Relaxed structures from a DFT study of these cases:
- the reaction HfCl3* + F* + HCl(g) → HfCl4* + HF(g) at a top Hf atom (originally bonded to already come out onto the surface, 6.3 Å from its site, and has 6 F) on fluorinated monoclinic HfO2(-111), with 18.3 F per nm²
- the reaction HfCl4* → Hf vacancy + HfCl4(g) at a top Hf atom (originally bonded to already come out onto the surface, 6.3 Å from its site, and has 6 F) on fluorinated monoclinic HfO2(-111), with 18.3 F per nm²
- the reaction Hf* + 4 F* → Hf vacancy + HfF4(g) at a top Hf atom (originally bonded to already come out onto the surface, 6.3 Å from its site, and has 6 F) on fluorinated monoclinic HfO2(-111), with 18.3 F per nm²
- the reaction Hf* + 4 F* + 4 HCl(g) → Hf vacancy + HfCl4(g) + 4 HF(g) at a top Hf atom (originally bonded to already come out onto the surface, 6.3 Å from its site, and has 6 F) on fluorinated monoclinic HfO2(-111), with 18.3 F per nm²
- the reaction HfCl3* + F* + SiCl4(g) → HfCl4* + SiFCl3(g) at a top Hf atom (originally bonded to already come out onto the surface, 6.3 Å from its site, and has 6 F) on fluorinated monoclinic HfO2(-111), with 18.3 F per nm²
- the reaction Hf* + 4 F* + 4 SiCl4(g) → Hf vacancy + HfCl4(g) + 4 SiFCl3(g) at a top Hf atom (originally bonded to already come out onto the surface, 6.3 Å from its site, and has 6 F) on fluorinated monoclinic HfO2(-111), with 18.3 F per nm²
- a top Hf atom (originally bonded to already come out onto the surface, 6.3 Å from its site, and has 6 F) carrying 3 Cl (the surface has 3 F fewer) on fluorinated monoclinic HfO2(-111), with 18.3 F per nm²
- a top Hf atom (originally bonded to already come out onto the surface, 6.3 Å from its site, and has 6 F) carrying 4 Cl (the surface has 4 F fewer) on fluorinated monoclinic HfO2(-111), with 18.3 F per nm²

They can include metastable forms and reference structures, such as a clean host or a free molecule. Learned potentials proposed many of the starting structures, and made any amorphous part.

A slab (Cl4F44Hf36O48), relaxed in r2SCAN+rVV10 with the first 48 atoms held:
132
Lattice="11.8704 0 0 -4.9449 11.0328 0 0 0 30" pbc="T T F"
F 9.338 1.95 6.002
F 3.736 5.632 6
F -1.868 9.308 6
F 6.496 1.331 6.55
F 0.893 5.012 6.549
F 7.156 8.689 6.55
F 2.478 2.904 6.79
F 8.741 6.584 6.793
F 3.136 10.257 6.793
F -0.059 2.375 6.91
F 6.208 6.051 6.912
F 0.603 9.726 6.913
F 7.902 3.656 7.112
F 2.297 7.333 7.113
F -3.308 11.009 7.113
F 10.588 0.273 7.436
F 4.982 3.952 7.436
F -0.624 7.63 7.437
O 4.238 0.622 7.831
Hf 9.644 2.478 7.787
O -1.368 4.301 7.831
Hf 4.039 6.155 7.787
O 4.898 7.978 7.832
Hf -1.566 9.832 7.787
Hf 6.326 0.195 8.047
Hf 0.721 3.875 8.045
Hf 6.986 7.552 8.046
Hf 3.796 2.488 8.232
Hf -1.809 6.166 8.234
Hf 4.457 9.844 8.233
F 8.348 0.873 8.5
F 2.743 4.551 8.499
F -2.862 8.229 8.502
Hf 0.484 0.349 8.714
Hf 6.749 4.027 8.713
Hf 1.143 7.705 8.713
F 1.806 2.053 8.871
O 5.873 2.157 8.941
F 8.072 5.729 8.873
O 0.267 5.835 8.941
F 2.467 9.407 8.875
O 6.533 9.512 8.942
O -0.677 2.062 9.205
O 5.588 5.74 9.205
O -0.017 9.419 9.206
O 8.494 3.226 9.455
O 2.889 6.904 9.455
O -2.716 10.583 9.456
O 3.785 2.91 10.198
O -1.781 6.572 10.165
O 4.486 10.309 10.154
O 6.59 0.228 10.47
O 1.005 3.853 10.528
O 7.273 7.555 10.458
O 0.208 0.263 10.801
O 6.479 3.936 10.818
O 0.873 7.607 10.822
Hf 5.458 1.996 11.112
Hf -0.07 5.652 11.113
Hf 6.16 9.318 11.079
O 4.191 0.427 11.247
O 4.87 7.772 11.171
Hf -0.285 2.298 11.26
O -1.378 4.085 11.331
Hf 5.968 5.995 11.283
Hf 0.366 9.687 11.307
Hf 8.536 3.51 11.507
O 4.033 5.35 11.543
Hf 2.933 7.144 11.518
Hf -2.685 10.842 11.513
O 9.633 1.703 11.608
O -1.568 9.051 11.557
Hf 8.345 0.109 11.676
Hf -2.848 7.482 11.682
Hf 2.757 3.784 11.827
O 8.04 5.544 11.974
O 2.401 9.248 11.954
O 1.709 1.821 12.093
O 7.219 1.915 12.325
O 1.67 5.579 12.349
O -3.969 9.264 12.295
O -1.169 6.54 12.61
O 5.077 10.179 12.605
O 4.453 2.835 12.727
O 6.004 6.304 13.323
F -0.286 2.458 13.364
O 0.47 10.08 13.363
O 3.434 7.58 13.497
O 8.617 3.676 13.644
O -2.269 10.992 13.611
O -3.211 7.321 13.798
O 8.033 0.022 13.857
F 0.833 7.481 13.912
O 2.272 3.555 13.959
Hf 7.71 5.498 14.086
Hf 2.183 9.123 14.072
Hf 1.425 1.58 14.227
O -4.762 11.024 14.205
F -0.099 4.962 14.277
Hf 7.758 2.035 14.416
F 6.334 3.771 14.372
F 6.17 8.676 14.504
Hf -1.177 6.846 14.573
Hf -3.541 9.301 14.571
Hf 5.175 10.682 14.554
F 5.723 1.39 14.764
Hf 4.316 3.344 14.756
O 3.905 5.267 14.786
Hf 1.793 5.509 14.854
O -1.462 8.788 14.93
Hf 4.804 7.049 15.015
O 9.631 1.523 15.107
Hf -0.68 10.644 15.094
F 3.24 1.683 15.337
F 9.34 5.588 15.431
F 3.903 9.236 15.356
F 6.582 5.976 15.687
F 2.612 7.191 15.733
F 1.136 9.626 15.719
F 0.347 2.075 15.942
F -2.805 10.7 15.924
F 0.205 6.551 16.029
F 7.999 8.338 16.183
F 1.914 4.432 16.399
F 4.906 3.311 16.56
Cl 7.834 2.775 16.83
F 4.532 0.084 16.906
F 4.939 7.425 16.864
Hf 10.328 2.102 17.023
Cl 5.931 10.608 16.973
Cl -0.917 4.255 17.551
Cl 9.868 1.555 19.232

A slab (Cl4F44Hf36O48), relaxed in r2SCAN+rVV10 with the first 48 atoms held:
132
Lattice="11.8704 0 0 -4.9449 11.0328 0 0 0 30" pbc="T T F"
F 9.338 1.95 6.002
F 3.736 5.632 6
F -1.868 9.308 6
F 6.496 1.331 6.55
F 0.893 5.012 6.549
F 7.156 8.689 6.55
F 2.478 2.904 6.79
F 8.741 6.584 6.793
F 3.136 10.257 6.793
F -0.059 2.375 6.91
F 6.208 6.051 6.912
F 0.603 9.726 6.913
F 7.902 3.656 7.112
F 2.297 7.333 7.113
F -3.308 11.009 7.113
F 10.588 0.273 7.436
F 4.982 3.952 7.436
F -0.624 7.63 7.437
O 4.238 0.622 7.831
Hf 9.644 2.478 7.787
O -1.368 4.301 7.831
Hf 4.039 6.155 7.787
O 4.898 7.978 7.832
Hf -1.566 9.832 7.787
Hf 6.326 0.195 8.047
Hf 0.721 3.875 8.045
Hf 6.986 7.552 8.046
Hf 3.796 2.488 8.232
Hf -1.809 6.166 8.234
Hf 4.457 9.844 8.233
F 8.348 0.873 8.5
F 2.743 4.551 8.499
F -2.862 8.229 8.502
Hf 0.484 0.349 8.714
Hf 6.749 4.027 8.713
Hf 1.143 7.705 8.713
F 1.806 2.053 8.871
O 5.873 2.157 8.941
F 8.072 5.729 8.873
O 0.267 5.835 8.941
F 2.467 9.407 8.875
O 6.533 9.512 8.942
O -0.677 2.062 9.205
O 5.588 5.74 9.205
O -0.017 9.419 9.206
O 8.494 3.226 9.455
O 2.889 6.904 9.455
O -2.716 10.583 9.456
O 3.795 2.932 10.181
O -1.797 6.565 10.179
O 4.486 10.31 10.16
O 6.599 0.233 10.477
O 1.001 3.85 10.508
O 7.28 7.553 10.476
O 0.213 0.255 10.806
O 6.476 3.94 10.816
O 0.873 7.618 10.813
Hf 5.473 1.992 11.113
Hf -0.079 5.651 11.109
Hf 6.159 9.319 11.09
O 4.189 0.416 11.21
O 4.864 7.773 11.163
Hf -0.289 2.301 11.256
O -1.372 4.088 11.336
Hf 5.983 5.996 11.288
Hf 0.361 9.69 11.293
Hf 8.523 3.522 11.527
Hf 2.922 7.146 11.486
Hf -2.678 10.824 11.506
O 9.646 1.708 11.596
O 4.053 5.355 11.578
O -1.57 9.04 11.567
Hf 8.358 0.139 11.692
Hf -2.861 7.456 11.738
Hf 2.75 3.788 11.792
O 2.4 9.26 11.947
O 8.005 5.549 12.048
O 1.715 1.823 12.076
O 7.238 1.924 12.342
O 1.676 5.592 12.302
O -3.97 9.251 12.333
O -1.133 6.557 12.631
O 5.1 10.186 12.629
O 4.352 2.739 12.67
O 6.039 6.476 13.33
F -0.261 2.433 13.375
O 0.483 10.111 13.363
O 3.418 7.612 13.476
O 8.69 3.697 13.589
O -2.261 10.983 13.607
F 6.175 3.969 13.838
O 8.064 0.042 13.884
O -3.197 7.288 13.871
O 2.283 3.582 13.985
F 0.925 7.467 14.007
Hf 2.201 9.214 14.045
Hf 1.477 1.579 14.186
Hf 7.703 5.42 14.236
O 0.223 0.009 14.317
F -0.029 4.97 14.298
Hf 7.814 2.137 14.53
O 3.952 5.296 14.646
Hf -1.131 6.834 14.594
F 6.199 8.741 14.626
Hf -3.499 9.29 14.603
Hf 5.186 10.751 14.581
F 5.742 1.515 14.682
Hf 4.363 3.354 14.657
Hf 4.811 7.087 14.801
Hf 1.854 5.514 14.906
O -1.413 8.779 14.925
O 9.678 1.605 15.131
Hf -0.653 10.655 15.104
F 3.309 1.679 15.284
F 3.968 9.182 15.371
F -2.466 5.599 15.482
F 7.584 3.792 15.728
F 1.146 9.585 15.713
F 6.428 6.158 15.765
F 2.87 7.09 15.883
F -2.672 10.649 15.959
F 0.256 6.508 16.083
F 8.011 8.406 16.258
F 5.031 3.414 16.433
Cl 0.56 2.163 16.507
F 2.1 4.542 16.494
F 5.624 10.716 16.59
F 4.649 0.163 16.882
Cl 7.644 1.149 17.049
Hf 10.062 1.667 17.291
Cl 9.862 3.883 17.918
Cl 10.417 0.733 19.376

A slab (Cl4F44Hf36O48), relaxed in r2SCAN+rVV10 with the first 48 atoms held:
132
Lattice="11.8704 0 0 -4.9449 11.0328 0 0 0 30" pbc="T T F"
F 9.338 1.95 6.002
F 3.736 5.632 6
F -1.868 9.308 6
F 6.496 1.331 6.55
F 0.893 5.012 6.549
F 7.156 8.689 6.55
F 2.478 2.904 6.79
F 8.741 6.584 6.793
F 3.136 10.257 6.793
F -0.059 2.375 6.91
F 6.208 6.051 6.912
F 0.603 9.726 6.913
F 7.902 3.656 7.112
F 2.297 7.333 7.113
F -3.308 11.009 7.113
F 10.588 0.273 7.436
F 4.982 3.952 7.436
F -0.624 7.63 7.437
O 4.238 0.622 7.831
Hf 9.644 2.478 7.787
O -1.368 4.301 7.831
Hf 4.039 6.155 7.787
O 4.898 7.978 7.832
Hf -1.566 9.832 7.787
Hf 6.326 0.195 8.047
Hf 0.721 3.875 8.045
Hf 6.986 7.552 8.046
Hf 3.796 2.488 8.232
Hf -1.809 6.166 8.234
Hf 4.457 9.844 8.233
F 8.348 0.873 8.5
F 2.743 4.551 8.499
F -2.862 8.229 8.502
Hf 0.484 0.349 8.714
Hf 6.749 4.027 8.713
Hf 1.143 7.705 8.713
F 1.806 2.053 8.871
O 5.873 2.157 8.941
F 8.072 5.729 8.873
O 0.267 5.835 8.941
F 2.467 9.407 8.875
O 6.533 9.512 8.942
O -0.677 2.062 9.205
O 5.588 5.74 9.205
O -0.017 9.419 9.206
O 8.494 3.226 9.455
O 2.889 6.904 9.455
O -2.716 10.583 9.456
O 3.78 2.907 10.199
O -1.785 6.566 10.166
O 4.485 10.303 10.155
O 6.585 0.222 10.468
O 0.997 3.847 10.523
O 7.275 7.556 10.461
O 0.213 0.266 10.802
O 6.479 3.934 10.818
O 0.871 7.606 10.822
Hf 5.454 1.997 11.113
Hf -0.071 5.649 11.111
Hf 6.16 9.322 11.085
O 4.876 7.774 11.182
O 4.194 0.428 11.275
Hf -0.291 2.299 11.257
Hf 5.969 5.995 11.28
Hf 0.371 9.681 11.312
O -1.379 4.08 11.352
Hf 8.531 3.504 11.513
O 4.032 5.352 11.526
Hf 2.932 7.142 11.516
O -1.572 9.045 11.542
Hf -2.681 10.828 11.506
O 9.626 1.703 11.593
Hf 8.345 0.101 11.676
Hf -2.851 7.479 11.688
Hf 2.762 3.795 11.829
O 8.04 5.545 11.975
O 2.407 9.239 11.955
O 1.723 1.824 12.088
O 7.209 1.899 12.319
O 1.672 5.575 12.326
O -3.974 9.266 12.306
O -1.173 6.532 12.609
O 5.102 10.214 12.61
O 4.467 2.88 12.728
O 5.982 6.262 13.327
F -0.292 2.391 13.376
O 0.463 10.026 13.368
O 3.443 7.572 13.494
O 8.559 3.661 13.646
O -2.287 10.967 13.612
O 8.017 0.001 13.849
O -3.225 7.31 13.809
F 0.833 7.436 13.934
O 2.267 3.559 13.998
Hf 7.694 5.489 14.083
Hf 2.181 9.092 14.084
Hf 1.451 1.555 14.188
F -0.082 4.938 14.276
O -4.748 11.015 14.346
Hf 7.712 1.992 14.415
F 6.157 8.685 14.517
F 6.354 3.752 14.554
Hf -1.184 6.813 14.575
Hf -3.53 9.281 14.598
Hf 5.158 10.713 14.572
F 5.644 1.364 14.652
Hf 4.305 3.342 14.773
O 3.898 5.274 14.819
Hf 1.787 5.514 14.9
O -1.452 8.747 14.921
Hf 4.804 7.057 15.027
O 9.586 1.57 15.09
Hf -0.669 10.62 15.115
F 3.253 1.644 15.295
F 9.333 5.555 15.42
F 3.913 9.244 15.36
F 6.599 6.033 15.693
F 2.578 7.246 15.714
F 1.131 9.597 15.73
F -2.686 10.606 15.969
F 0.158 6.497 16.063
F 7.944 8.381 16.224
Cl 0.556 2.108 16.52
F 1.943 4.577 16.516
F 4.801 3.269 16.602
F 5.542 10.81 16.604
F 4.62 0.145 16.891
Cl 7.475 1.941 16.937
F 4.885 7.395 16.883
Hf 10.009 1.801 17.19
Cl -1.771 4.036 17.801
Cl 9.885 0.872 19.296

A slab (Cl4F44Hf36O48), relaxed in r2SCAN+rVV10 with the first 48 atoms held:
132
Lattice="11.8704 0 0 -4.9449 11.0328 0 0 0 30" pbc="T T F"
F 9.338 1.95 6.002
F 3.736 5.632 6
F -1.868 9.308 6
F 6.496 1.331 6.55
F 0.893 5.012 6.549
F 7.156 8.689 6.55
F 2.478 2.904 6.79
F 8.741 6.584 6.793
F 3.136 10.257 6.793
F -0.059 2.375 6.91
F 6.208 6.051 6.912
F 0.603 9.726 6.913
F 7.902 3.656 7.112
F 2.297 7.333 7.113
F -3.308 11.009 7.113
F 10.588 0.273 7.436
F 4.982 3.952 7.436
F -0.624 7.63 7.437
O 4.238 0.622 7.831
Hf 9.644 2.478 7.787
O -1.368 4.301 7.831
Hf 4.039 6.155 7.787
O 4.898 7.978 7.832
Hf -1.566 9.832 7.787
Hf 6.326 0.195 8.047
Hf 0.721 3.875 8.045
Hf 6.986 7.552 8.046
Hf 3.796 2.488 8.232
Hf -1.809 6.166 8.234
Hf 4.457 9.844 8.233
F 8.348 0.873 8.5
F 2.743 4.551 8.499
F -2.862 8.229 8.502
Hf 0.484 0.349 8.714
Hf 6.749 4.027 8.713
Hf 1.143 7.705 8.713
F 1.806 2.053 8.871
O 5.873 2.157 8.941
F 8.072 5.729 8.873
O 0.267 5.835 8.941
F 2.467 9.407 8.875
O 6.533 9.512 8.942
O -0.677 2.062 9.205
O 5.588 5.74 9.205
O -0.017 9.419 9.206
O 8.494 3.226 9.455
O 2.889 6.904 9.455
O -2.716 10.583 9.456
O 3.781 2.905 10.2
O -1.785 6.573 10.165
O 4.48 10.289 10.162
O 6.586 0.226 10.476
O 1 3.846 10.52
O 7.277 7.563 10.463
O 0.214 0.262 10.801
O 6.477 3.929 10.824
O 0.869 7.607 10.82
Hf 5.457 1.996 11.121
Hf -0.072 5.649 11.106
Hf 6.164 9.318 11.078
Hf -0.301 2.301 11.244
O 4.881 7.773 11.198
O 4.19 0.427 11.272
O -1.38 4.083 11.338
Hf 5.977 5.992 11.291
Hf 0.368 9.679 11.313
Hf 8.528 3.503 11.517
O 4.04 5.351 11.536
Hf 2.934 7.144 11.516
Hf -2.68 10.828 11.51
O 9.618 1.697 11.56
O -1.577 9.048 11.551
Hf 8.335 0.11 11.688
Hf -2.854 7.473 11.696
Hf 2.762 3.796 11.821
O 8.045 5.55 11.972
O 2.404 9.234 11.956
O 1.709 1.82 12.097
O 1.677 5.579 12.321
O -3.979 9.27 12.326
O 7.204 1.892 12.351
O -1.168 6.538 12.603
O 5.114 10.222 12.617
O 4.442 2.859 12.729
F -0.312 2.4 13.347
O 6.017 6.269 13.336
O 0.45 10.027 13.365
O 3.434 7.565 13.502
O 8.576 3.656 13.599
O -2.3 10.994 13.63
O -3.213 7.296 13.822
O 3.055 11.014 13.843
F 0.841 7.429 13.936
O 2.255 3.562 13.978
Hf 7.725 5.459 14.107
Hf 2.172 9.102 14.085
Hf 1.417 1.587 14.179
F -0.067 4.947 14.247
F 6.333 3.737 14.439
O -4.757 11.026 14.425
Hf 7.699 2.005 14.462
F 6.164 8.667 14.508
F 5.6 1.364 14.647
Hf -1.164 6.824 14.565
Hf -3.532 9.278 14.607
Hf 5.152 10.655 14.555
Hf 4.298 3.315 14.769
O 3.923 5.25 14.778
O 9.635 1.516 14.943
Hf 1.808 5.513 14.871
O -1.467 8.753 14.918
Hf 4.817 7.026 15.011
Hf -0.691 10.622 15.114
F 3.17 1.685 15.369
F 3.905 9.214 15.363
F -2.479 5.57 15.45
F 6.603 5.97 15.701
F 2.61 7.204 15.734
F 1.06 9.513 15.719
F -2.701 10.599 15.991
F 8.399 3.316 16.132
F 0.178 6.46 16.058
F 7.93 8.37 16.228
Cl 0.241 2.504 16.37
F 4.968 3.232 16.548
F 2.059 4.568 16.486
F 4.588 0.122 16.899
Cl 7.493 0.874 16.901
F 4.942 7.405 16.862
Hf 9.73 1.992 16.982
Cl 5.615 10.717 17.2
Cl 9.859 2.965 19.075

A slab (Cl4F44Hf36O48), relaxed in r2SCAN+rVV10 with the first 48 atoms held:
132
Lattice="11.8704 0 0 -4.9449 11.0328 0 0 0 30" pbc="T T F"
F 9.338 1.95 6.002
F 3.736 5.632 6
F -1.868 9.308 6
F 6.496 1.331 6.55
F 0.893 5.012 6.549
F 7.156 8.689 6.55
F 2.478 2.904 6.79
F 8.741 6.584 6.793
F 3.136 10.257 6.793
F -0.059 2.375 6.91
F 6.208 6.051 6.912
F 0.603 9.726 6.913
F 7.902 3.656 7.112
F 2.297 7.333 7.113
F -3.308 11.009 7.113
F 10.588 0.273 7.436
F 4.982 3.952 7.436
F -0.624 7.63 7.437
O 4.238 0.622 7.831
Hf 9.644 2.478 7.787
O -1.368 4.301 7.831
Hf 4.039 6.155 7.787
O 4.898 7.978 7.832
Hf -1.566 9.832 7.787
Hf 6.326 0.195 8.047
Hf 0.721 3.875 8.045
Hf 6.986 7.552 8.046
Hf 3.796 2.488 8.232
Hf -1.809 6.166 8.234
Hf 4.457 9.844 8.233
F 8.348 0.873 8.5
F 2.743 4.551 8.499
F -2.862 8.229 8.502
Hf 0.484 0.349 8.714
Hf 6.749 4.027 8.713
Hf 1.143 7.705 8.713
F 1.806 2.053 8.871
O 5.873 2.157 8.941
F 8.072 5.729 8.873
O 0.267 5.835 8.941
F 2.467 9.407 8.875
O 6.533 9.512 8.942
O -0.677 2.062 9.205
O 5.588 5.74 9.205
O -0.017 9.419 9.206
O 8.494 3.226 9.455
O 2.889 6.904 9.455
O -2.716 10.583 9.456
O 3.807 2.918 10.178
O -1.793 6.582 10.177
O 4.479 10.304 10.166
O 6.614 0.19 10.496
O 1.007 3.881 10.504
O 7.257 7.555 10.485
O 0.21 0.268 10.809
O 6.48 3.946 10.813
O 0.882 7.616 10.82
Hf 5.489 1.981 11.113
Hf -0.119 5.652 11.101
Hf 6.156 9.342 11.108
O 4.204 0.42 11.224
O 4.852 7.779 11.222
Hf -0.262 2.308 11.259
O -1.386 4.084 11.273
Hf 5.972 5.993 11.272
Hf 0.372 9.687 11.312
Hf 8.542 3.499 11.521
Hf 2.932 7.164 11.472
Hf -2.677 10.858 11.525
O 9.673 1.694 11.628
O 4.018 5.372 11.572
O -1.56 9.039 11.563
Hf 8.384 0.112 11.732
Hf -2.853 7.486 11.726
Hf 2.789 3.741 11.779
O 1.749 1.855 12.046
O 8.005 5.55 12.006
O 2.444 9.209 12.026
O 7.246 1.907 12.289
O 1.623 5.593 12.337
O -3.966 9.274 12.3
O 5.07 10.142 12.646
O 4.478 2.838 12.679
O -1.184 6.485 12.669
F -0.166 2.683 13.324
O 5.985 6.369 13.332
O 0.478 10.077 13.355
O 8.727 3.693 13.604
O 3.228 7.329 13.616
O -2.267 10.987 13.579
O -3.208 7.353 13.845
O 2.4 3.699 13.927
O 8.053 0.029 13.958
F 0.718 7.526 14.022
Hf 7.701 5.402 14.101
Hf 2.145 9.178 14.107
O 0.174 0.106 14.19
Hf 1.446 1.675 14.271
Hf 2.031 5.666 14.432
Hf 7.701 2.134 14.46
O 6.449 3.827 14.493
F 6.249 8.741 14.494
Hf -1.277 6.916 14.643
Hf -3.525 9.396 14.556
F 5.675 1.374 14.66
F 0.036 5.254 14.695
Hf 5.206 10.766 14.651
F 9.76 1.685 14.804
Hf 4.513 3.404 14.762
O 4.019 5.349 14.932
Hf 4.946 7.092 14.922
O -1.471 8.871 14.926
Hf -0.694 10.745 15.095
F 3.353 1.726 15.18
F 4 9.052 15.244
F 9.298 5.543 15.453
F 6.656 6.256 15.718
F 1.161 9.814 15.728
F 2.231 7.452 15.811
F 0.769 2.408 15.875
F -2.836 10.867 15.871
F 8.022 8.526 16.229
F 7.689 2.044 16.347
F 1.908 5.157 16.456
F 5.619 10.527 16.49
F 4.735 3.272 16.639
F 4.431 0.079 16.936
Cl -0.44 6.957 17.155
Cl 4.483 6.929 17.499
Hf 1.981 6.771 17.854
Cl 1.902 8.871 18.797
Cl 1.92 5.342 19.642

A slab (Cl4F44Hf36O48), relaxed in r2SCAN+rVV10 with the first 48 atoms held:
132
Lattice="11.8704 0 0 -4.9449 11.0328 0 0 0 30" pbc="T T F"
F 9.338 1.95 6.002
F 3.736 5.632 6
F -1.868 9.308 6
F 6.496 1.331 6.55
F 0.893 5.012 6.549
F 7.156 8.689 6.55
F 2.478 2.904 6.79
F 8.741 6.584 6.793
F 3.136 10.257 6.793
F -0.059 2.375 6.91
F 6.208 6.051 6.912
F 0.603 9.726 6.913
F 7.902 3.656 7.112
F 2.297 7.333 7.113
F -3.308 11.009 7.113
F 10.588 0.273 7.436
F 4.982 3.952 7.436
F -0.624 7.63 7.437
O 4.238 0.622 7.831
Hf 9.644 2.478 7.787
O -1.368 4.301 7.831
Hf 4.039 6.155 7.787
O 4.898 7.978 7.832
Hf -1.566 9.832 7.787
Hf 6.326 0.195 8.047
Hf 0.721 3.875 8.045
Hf 6.986 7.552 8.046
Hf 3.796 2.488 8.232
Hf -1.809 6.166 8.234
Hf 4.457 9.844 8.233
F 8.348 0.873 8.5
F 2.743 4.551 8.499
F -2.862 8.229 8.502
Hf 0.484 0.349 8.714
Hf 6.749 4.027 8.713
Hf 1.143 7.705 8.713
F 1.806 2.053 8.871
O 5.873 2.157 8.941
F 8.072 5.729 8.873
O 0.267 5.835 8.941
F 2.467 9.407 8.875
O 6.533 9.512 8.942
O -0.677 2.062 9.205
O 5.588 5.74 9.205
O -0.017 9.419 9.206
O 8.494 3.226 9.455
O 2.889 6.904 9.455
O -2.716 10.583 9.456
O 3.804 2.918 10.183
O -1.786 6.589 10.183
O 4.483 10.302 10.168
O 6.614 0.185 10.49
O 1.013 3.891 10.522
O 7.273 7.565 10.514
O 0.212 0.266 10.803
O 6.476 3.943 10.817
O 0.883 7.616 10.817
Hf 5.49 1.985 11.116
Hf -0.127 5.653 11.113
Hf 6.155 9.337 11.106
O 4.203 0.421 11.206
O -1.39 4.078 11.246
O 4.857 7.773 11.186
Hf -0.264 2.308 11.269
Hf 5.977 5.992 11.304
Hf 0.373 9.68 11.293
Hf 8.54 3.498 11.521
Hf 2.946 7.172 11.465
Hf -2.676 10.876 11.497
O 4.012 5.367 11.582
O -1.558 9.047 11.563
Hf 8.377 0.104 11.736
O 9.682 1.681 11.655
Hf -2.839 7.473 11.745
Hf 2.79 3.736 11.792
O 1.742 1.862 12.047
O 8.025 5.543 11.988
O 2.434 9.208 12.038
O 7.242 1.9 12.28
O -3.947 9.293 12.316
O 1.625 5.61 12.357
O 5.056 10.086 12.647
O 4.468 2.814 12.7
O -1.18 6.447 12.706
F -0.138 2.787 13.32
O 5.986 6.338 13.339
O 0.507 10.142 13.335
O 2.688 0.012 13.56
O 8.721 3.683 13.592
O 3.267 7.336 13.586
O 8.063 0.044 13.939
O -3.249 7.357 13.854
F 0.703 7.605 13.938
O 0.14 0.171 14.016
O 2.415 3.714 13.955
Hf 7.694 5.402 14.094
Hf 2.175 9.143 14.129
Hf 1.426 1.713 14.294
Hf 2.061 5.76 14.387
Hf 7.707 2.135 14.453
O 6.435 3.808 14.472
Hf -3.535 9.463 14.46
F 6.324 8.753 14.616
O -1.519 8.965 14.626
Hf 5.211 10.792 14.617
F 5.682 1.364 14.696
Hf -1.302 6.972 14.691
F 9.773 1.706 14.795
Hf 4.505 3.425 14.782
Hf -0.658 10.751 14.921
F 0.163 5.413 14.995
O 3.948 5.343 15.105
Hf 4.935 7.101 15.068
F 3.375 1.681 15.233
F 3.99 9.108 15.216
F 9.35 5.507 15.412
F 6.676 6.164 15.72
F 1.182 9.901 15.704
F 2.235 7.286 15.76
F -3.097 10.992 15.786
F 0.763 2.511 15.874
F 7.698 2.028 16.339
F 5.75 10.588 16.425
F -0.543 7.477 16.516
F 4.787 3.156 16.637
Cl -3.45 8.304 16.739
F 4.848 7.398 16.92
F -0.914 10.257 16.863
Hf -1.2 8.61 18.28
Cl 0.995 8.829 18.962
Cl -1.794 6.57 19.209
Cl -2.346 10.08 19.64
